Relaxed point defects in Y2Si2O7 (P-1)

Each is one defect in a periodic cell, named by the atoms that it adds and removes. Nearby atoms may have rearranged, and its site needn't be the most stable one. Unless it was free, the lattice is the bulk crystal's, which may come from another functional.

Ga in place of one Si atom (GaO56Si15Y16, charge -1), loosely relaxed in r2SCAN:
88
Lattice="-6.3989 -6.6304 -0.0028 -6.8168 6.6374 0.0143 0.2058 0.9297 -11.9933" pbc="T T T"
O -11.516 1.474 -11.92
O -4.868 1.498 -11.936
O -6.36 -1.354 -11.005
O -6.568 5.273 -11.004
O -1.848 2.806 -10.866
O -8.45 2.785 -10.838
Y -10.841 -0.312 -10.673
Y -4.225 -0.318 -10.669
Y -5.96 -3.63 -10.62
Si -7.419 -0.157 -10.592
Si -0.816 -0.168 -10.602
Y -6.146 2.993 -10.592
O -3.964 -2.59 -10.488
O -4.174 4.069 -10.493
Si -9.724 2.985 -9.875
Si -3.114 3.006 -9.893
O -6.24 -5.787 -9.781
O -8.703 -0.629 -9.752
O -2.088 -0.647 -9.753
O -6.464 0.861 -9.755
O -3.946 1.673 -9.471
O -10.546 1.645 -9.443
O -5.891 -3.225 -8.332
O -8.995 -3.087 -8.34
O -11.142 -0.801 -8.268
O -4.535 -0.798 -8.274
O -6.062 3.416 -8.253
O -9.213 3.507 -8.315
Y -12.347 1.225 -7.692
Y -5.732 1.19 -7.658
Y -2.303 -0.865 -7.554
Y -8.893 -0.813 -7.581
Si -5.446 -1.926 -7.47
O -1.401 1.237 -7.533
O -7.991 1.252 -7.435
Si -5.656 4.741 -7.436
Si -2.424 2.397 -7.153
Si -9.067 2.388 -7.107
O -6.709 -1.008 -6.965
O -6.898 5.659 -6.906
O -3.812 1.726 -6.68
O -10.39 1.581 -6.635
O -4.484 -2.456 -6.262
O -4.708 4.324 -6.142
O -8.276 -3.378 -5.858
O -8.585 3.305 -5.818
O -2.524 -0.485 -5.41
O -9.194 -0.744 -5.344
O -6.318 2.033 -5.157
O -6.11 -4.729 -5.088
Si -10.567 -1.445 -4.855
Ga -3.944 -1.458 -4.8
Si -7.342 -3.795 -4.551
O -5.133 -0.143 -4.591
Si -7.569 2.867 -4.561
O -11.597 -0.282 -4.496
Y -4.099 1.735 -4.439
Y -10.732 1.82 -4.391
Y -7.278 -0.251 -4.279
Y -0.661 -0.254 -4.315
O -6.935 -2.468 -3.74
O -8.458 1.748 -3.736
O -1.852 1.763 -3.698
O -4 4.048 -3.662
O -7.191 4.183 -3.717
O -3.851 -2.745 -3.497
O -2.514 -0.764 -2.53
O -9.032 -0.74 -2.518
O -6.541 0.07 -2.19
O -10.89 1.488 -2.213
O -4.303 1.578 -2.238
O -6.784 6.707 -2.195
Si -9.882 -2.068 -2.103
Si -3.302 -2.115 -2.04
O -8.827 -3.13 -1.489
Y -6.845 -2.069 -1.379
Si -12.192 1.073 -1.375
Si -5.572 1.098 -1.382
O -9.029 3.498 -1.397
Y -7.059 4.56 -1.376
Y -8.759 1.237 -1.295
Y -2.175 1.235 -1.327
O -11.156 -1.859 -1.14
O -6.424 -4.345 -1
O -4.545 -1.876 -1.035
O -6.64 2.291 -0.971
O -8.122 -0.552 -0.036
O -1.514 -0.551 -0.045

Ga in place of one Si atom (GaO56Si15Y16, charge +1), loosely relaxed in r2SCAN:
88
Lattice="-6.3989 -6.6304 -0.0028 -6.8168 6.6374 0.0143 0.2058 0.9297 -11.9933" pbc="T T T"
O -4.586 1.604 -11.962
O -6.37 -1.376 -10.992
O -6.545 5.293 -11.009
O -8.403 2.775 -10.845
O -1.864 2.792 -10.804
Y -10.811 -0.255 -10.712
Y -5.885 -3.615 -10.636
O -3.908 -2.525 -10.559
Y -4.229 -0.25 -10.601
Si -7.413 -0.171 -10.57
Si -0.8 -0.144 -10.646
Y -6.099 3.053 -10.593
O -4.134 4.139 -10.451
Si -9.688 3.037 -9.919
O -6.22 -5.746 -9.843
O -6.408 0.88 -9.841
Si -3.118 3.055 -9.824
O -8.682 -0.61 -9.7
O -2.067 -0.567 -9.746
O -10.58 1.728 -9.515
O -4.002 1.755 -9.41
O -4.553 -0.729 -8.354
O -9.18 3.556 -8.354
O -5.845 -3.176 -8.309
O -8.963 -3.087 -8.284
O -11.146 -0.744 -8.248
O -6.074 3.467 -8.24
Y -12.312 1.264 -7.75
Y -5.713 1.261 -7.712
Y -8.877 -0.817 -7.568
Y -2.315 -0.829 -7.57
Si -5.435 -1.838 -7.519
O -7.97 1.248 -7.531
O -1.349 1.226 -7.481
Si -5.641 4.78 -7.422
Si -8.993 2.417 -7.172
Si -2.389 2.381 -7.117
O -6.669 -0.967 -6.909
O -6.875 5.674 -6.817
O -3.747 1.611 -6.672
O -10.364 1.68 -6.698
O -4.344 -2.214 -6.336
O -4.627 4.315 -6.179
O -8.451 3.264 -5.875
O -8.281 -3.391 -5.811
O -9.147 -0.695 -5.321
O -2.547 -0.695 -5.248
O -6.038 -4.713 -5.123
O -6.261 1.93 -5.086
Si -10.488 -1.484 -4.875
Si -3.926 -1.488 -4.923
Si -7.522 2.833 -4.561
Si -7.308 -3.85 -4.532
O -11.521 -0.329 -4.498
O -4.981 -0.346 -4.544
Y -0.509 -0.258 -4.466
Y -10.61 1.676 -4.498
Y -4.042 1.726 -4.442
Y -7.2 -0.289 -4.281
O -3.783 -2.751 -3.925
O -1.811 1.644 -3.755
O -6.939 -2.521 -3.692
O -8.425 1.716 -3.737
O -3.967 4.016 -3.685
O -7.184 4.176 -3.733
O -9.077 -0.755 -2.495
O -4.347 1.645 -2.32
O -11.084 1.884 -2.257
O -6.745 6.655 -2.299
Ga -3.615 -2.847 -2.083
Si -9.945 -2.086 -2.112
O -6.538 0.006 -2.135
O -3.911 -0.901 -1.819
O -8.935 -3.166 -1.462
Si -5.491 -5.519 -1.449
Y -7.036 -2.109 -1.358
Si -5.503 1.033 -1.392
O -8.877 3.366 -1.372
Y -7.014 4.5 -1.381
Y -8.656 1.175 -1.233
O -4.797 4.75 -1.137
O -6.587 -4.39 -0.963
Y -2.454 1.281 -1.009
O -4.702 -1.851 -0.909
O -6.587 2.194 -0.914
O -1.49 -0.565 -0.116
O -11.65 0.594 -0.059
O -8.196 -0.626 -0.007

Ga in place of one Si atom (GaO56Si15Y16, charge +3), loosely relaxed in r2SCAN:
88
Lattice="-6.3989 -6.6304 -0.0028 -6.8168 6.6374 0.0143 0.2058 0.9297 -11.9933" pbc="T T T"
O -12.024 1.31 -11.963
O -4.926 1.328 -11.951
O -8.455 2.807 -10.964
O -6.552 5.257 -11.042
O -4.018 -2.715 -10.933
O -6.362 -1.293 -10.926
O -1.955 2.744 -10.893
Y -10.787 -0.434 -10.697
Y -6.198 2.986 -10.575
Si -7.633 6.392 -10.593
Y -6.219 -3.55 -10.505
Y -4.341 -0.254 -10.548
Si -7.468 -0.13 -10.549
O -4.221 4.018 -10.486
Si -9.763 2.938 -10.054
O -2.157 -0.728 -9.879
Si -3.177 2.966 -9.859
O 0.036 0.852 -9.784
O -8.725 -0.683 -9.72
O -6.518 0.9 -9.726
O -10.657 1.636 -9.716
O -4.019 1.654 -9.414
O -9.372 3.467 -8.465
O -5.899 -3.19 -8.276
O -9.007 -3.135 -8.338
O -4.561 -0.814 -8.267
O -11.18 -0.779 -8.247
O -6.146 3.465 -8.241
Y -12.373 1.23 -7.66
Y -2.283 -0.909 -7.649
Y -5.804 1.269 -7.614
Y -8.937 -0.867 -7.541
O -8.1 1.211 -7.53
O -1.44 1.186 -7.506
Si -5.497 -1.878 -7.424
Si -5.697 4.765 -7.409
Si -9.121 2.391 -7.191
Si -2.451 2.365 -7.124
O -6.725 -0.961 -6.854
O -6.914 5.706 -6.826
O -10.463 1.704 -6.599
O -3.83 1.692 -6.624
O -4.546 -2.349 -6.161
O -4.772 4.33 -6.104
O -8.455 3.336 -6.011
O -8.272 -3.388 -5.853
O -2.65 -0.683 -5.454
O -9.322 -0.671 -5.307
O -6.299 1.884 -5.217
O -6.08 -4.778 -5.14
Si -3.971 -1.465 -4.922
Si -10.639 -1.466 -4.801
Si -7.545 2.82 -4.705
Si -7.294 -3.827 -4.575
O -4.984 -0.321 -4.469
Y -0.709 -0.322 -4.507
Y -7.265 -0.313 -4.389
Y -4.101 1.746 -4.407
Y -10.727 1.666 -4.26
O -11.683 -0.37 -4.242
O -8.457 1.73 -3.872
O -6.886 -2.505 -3.752
O -7.116 4.115 -3.833
O -3.604 -2.567 -3.744
O -1.784 1.695 -3.721
O -4.011 4.007 -3.635
O -8.956 -0.768 -2.566
O -2.099 -0.738 -2.567
O -6.534 0.13 -2.263
Si -3.03 -2.042 -2.244
O -4.18 1.462 -2.199
Si -9.878 -2.037 -2.124
O -10.723 1.584 -2.018
O -8.858 -3.101 -1.482
O -8.908 3.49 -1.524
Y -6.89 4.379 -1.49
Y -6.972 -1.958 -1.404
Si -5.494 1.035 -1.388
Y -8.615 1.196 -1.402
O -4.401 -2.022 -1.298
Y -2.058 1.395 -1.317
O -11.117 -1.774 -1.136
O -6.509 2.271 -0.97
Ga -4.605 -3.89 -0.859
O -13.119 0.038 -0.868
O -6.435 -4.044 -0.841
O -1.524 -0.583 -0.079
O -8.197 -0.561 -0.005

Ga in place of one Si atom (GaO56Si15Y16, atomic moments summing to 0.8 μB), loosely relaxed in r2SCAN:
88
Lattice="-6.3989 -6.6304 -0.0028 -6.8168 6.6374 0.0143 0.2058 0.9297 -11.9933" pbc="T T T"
O -11.469 1.506 -11.924
O -6.403 -1.384 -10.966
O -6.565 5.266 -10.982
O -1.862 2.773 -10.861
O -8.451 2.754 -10.798
Y -10.852 -0.303 -10.662
Y -5.973 -3.641 -10.611
Y -4.268 -0.338 -10.564
Si -7.439 -0.166 -10.572
Si -0.815 -0.167 -10.613
Y -6.173 3.01 -10.575
O -3.976 -2.591 -10.48
O -4.187 4.058 -10.516
Si -9.737 2.979 -9.863
Si -3.13 3.001 -9.903
O -6.248 -5.789 -9.773
O -2.1 -0.63 -9.764
O -6.447 0.851 -9.77
O -8.725 -0.618 -9.727
O -3.995 1.689 -9.464
O -10.579 1.657 -9.414
O -9.013 -3.102 -8.35
O -5.892 -3.205 -8.292
O -4.546 -0.776 -8.269
O -9.223 3.522 -8.308
O -11.144 -0.798 -8.24
O -6.092 3.429 -8.247
Y -12.341 1.228 -7.672
Y -5.743 1.232 -7.664
Y -2.258 -0.86 -7.589
Y -8.9 -0.849 -7.566
Si -5.477 -1.883 -7.475
O -8.009 1.227 -7.474
O -1.404 1.23 -7.501
Si -5.674 4.748 -7.424
Si -9.042 2.389 -7.114
Si -2.428 2.401 -7.15
O -6.706 -0.963 -6.921
O -6.91 5.669 -6.89
O -10.399 1.662 -6.617
O -3.795 1.694 -6.647
O -4.503 -2.329 -6.231
O -4.728 4.296 -6.138
O -8.251 -3.317 -5.909
O -8.471 3.279 -5.855
O -2.633 -0.709 -5.397
O -9.237 -0.718 -5.33
O -6.09 -4.706 -5.132
O -6.303 1.907 -5.096
Si -10.6 -1.459 -4.853
Si -3.983 -1.482 -4.923
Si -7.327 -3.78 -4.602
O -5.025 -0.322 -4.557
Si -7.545 2.824 -4.551
O -11.641 -0.309 -4.493
Y -10.73 1.747 -4.381
Y -4.098 1.718 -4.405
Y -7.283 -0.282 -4.296
Y -0.715 -0.272 -4.277
O -3.832 -2.659 -3.807
O -1.869 1.775 -3.798
O -6.948 -2.472 -3.744
O -8.465 1.724 -3.739
O -4.021 4.032 -3.664
O -7.155 4.141 -3.716
O -2.356 -0.594 -2.639
O -9.037 -0.76 -2.51
O -4.303 1.562 -2.251
O -6.511 0.015 -2.223
O -10.887 1.629 -2.194
O -6.709 6.735 -2.208
Si -9.913 -2.079 -2.109
Ga -3.222 -2.091 -2.122
O -8.872 -3.16 -1.504
Y -6.973 -2.076 -1.371
Si -5.554 1.04 -1.404
Si -12.17 1.12 -1.367
Y -7.025 4.559 -1.371
Y -8.776 1.248 -1.257
Y -2.154 1.217 -1.326
O -8.9 3.427 -1.308
O -11.16 -1.858 -1.125
O -6.423 -4.315 -0.98
O -4.634 -1.862 -0.908
O -6.587 2.213 -0.904
O -1.471 -0.552 -0.067
O -8.138 -0.569 -0.022
O -4.974 0.39 -0.032

Ga in place of one Si atom (GaO56Si15Y16, charge +2, atomic moments summing to 0.9 μB), loosely relaxed in r2SCAN:
88
Lattice="-6.3989 -6.6304 -0.0028 -6.8168 6.6374 0.0143 0.2058 0.9297 -11.9933" pbc="T T T"
O -4.632 1.551 -11.962
O -6.328 -1.332 -11.053
O -6.565 5.304 -11.01
O -8.396 2.765 -10.844
O -1.851 2.821 -10.81
Y -10.818 -0.261 -10.706
Y -5.883 -3.59 -10.627
O -3.903 -2.503 -10.592
Si -7.403 -0.168 -10.569
Si -0.822 -0.137 -10.638
Y -6.113 3.065 -10.563
Y -4.237 -0.219 -10.549
O -4.142 4.136 -10.469
O -6.241 -5.728 -9.855
Si -9.69 3.051 -9.937
O -6.398 0.874 -9.826
Si -3.112 3.071 -9.827
O -8.663 -0.633 -9.701
O -2.08 -0.56 -9.727
O -10.598 1.75 -9.537
O -3.989 1.765 -9.4
O -9.189 3.568 -8.365
O -5.862 -3.156 -8.312
O -8.976 -3.076 -8.279
O -11.152 -0.739 -8.262
O -4.561 -0.725 -8.324
O -6.086 3.475 -8.245
Y -12.332 1.275 -7.767
Y -5.719 1.277 -7.691
Y -8.878 -0.809 -7.57
Y -2.301 -0.823 -7.558
Si -5.457 -1.834 -7.494
O -1.359 1.235 -7.475
O -7.971 1.256 -7.547
Si -5.653 4.792 -7.432
Si -9 2.42 -7.192
Si -2.398 2.393 -7.11
O -6.672 -0.949 -6.861
O -6.882 5.687 -6.823
O -3.751 1.615 -6.653
O -10.371 1.666 -6.743
O -4.369 -2.231 -6.32
O -4.642 4.316 -6.191
O -8.47 3.241 -5.868
O -8.274 -3.386 -5.804
O -9.181 -0.669 -5.317
O -2.558 -0.717 -5.238
O -6.034 -4.73 -5.115
O -6.271 1.908 -5.071
Si -10.5 -1.507 -4.88
Si -3.933 -1.513 -4.914
Y -10.598 1.599 -4.573
Si -7.532 2.821 -4.556
Si -7.301 -3.857 -4.531
O -11.541 -0.371 -4.462
O -4.965 -0.378 -4.459
Y -0.52 -0.26 -4.465
Y -4.042 1.711 -4.437
Y -7.203 -0.302 -4.286
O -3.793 -2.795 -3.925
O -6.931 -2.527 -3.687
O -1.82 1.647 -3.749
O -8.44 1.713 -3.722
O -3.965 3.995 -3.688
O -7.205 4.168 -3.726
O -9.049 -0.767 -2.504
O -4.312 1.565 -2.296
O -11.086 1.749 -2.294
O -6.832 6.652 -2.282
Ga -3.607 -3.121 -2.157
Si -9.958 -2.072 -2.128
O -6.516 0.014 -2.116
O -3.637 -0.936 -1.78
O -8.949 -3.144 -1.457
Si -5.524 -5.56 -1.447
Y -7.066 -2.094 -1.372
Si -5.521 1.074 -1.364
Y -7.043 4.5 -1.373
O -8.897 3.339 -1.322
Y -8.634 1.149 -1.228
O -4.82 4.772 -1.173
O -4.501 -1.781 -1.107
O -6.546 -4.349 -0.988
Y -2.391 1.329 -1.019
O -6.581 2.236 -0.919
O -1.542 -0.567 -0.11
O -11.691 0.579 -0.053
O -8.221 -0.631 0.002
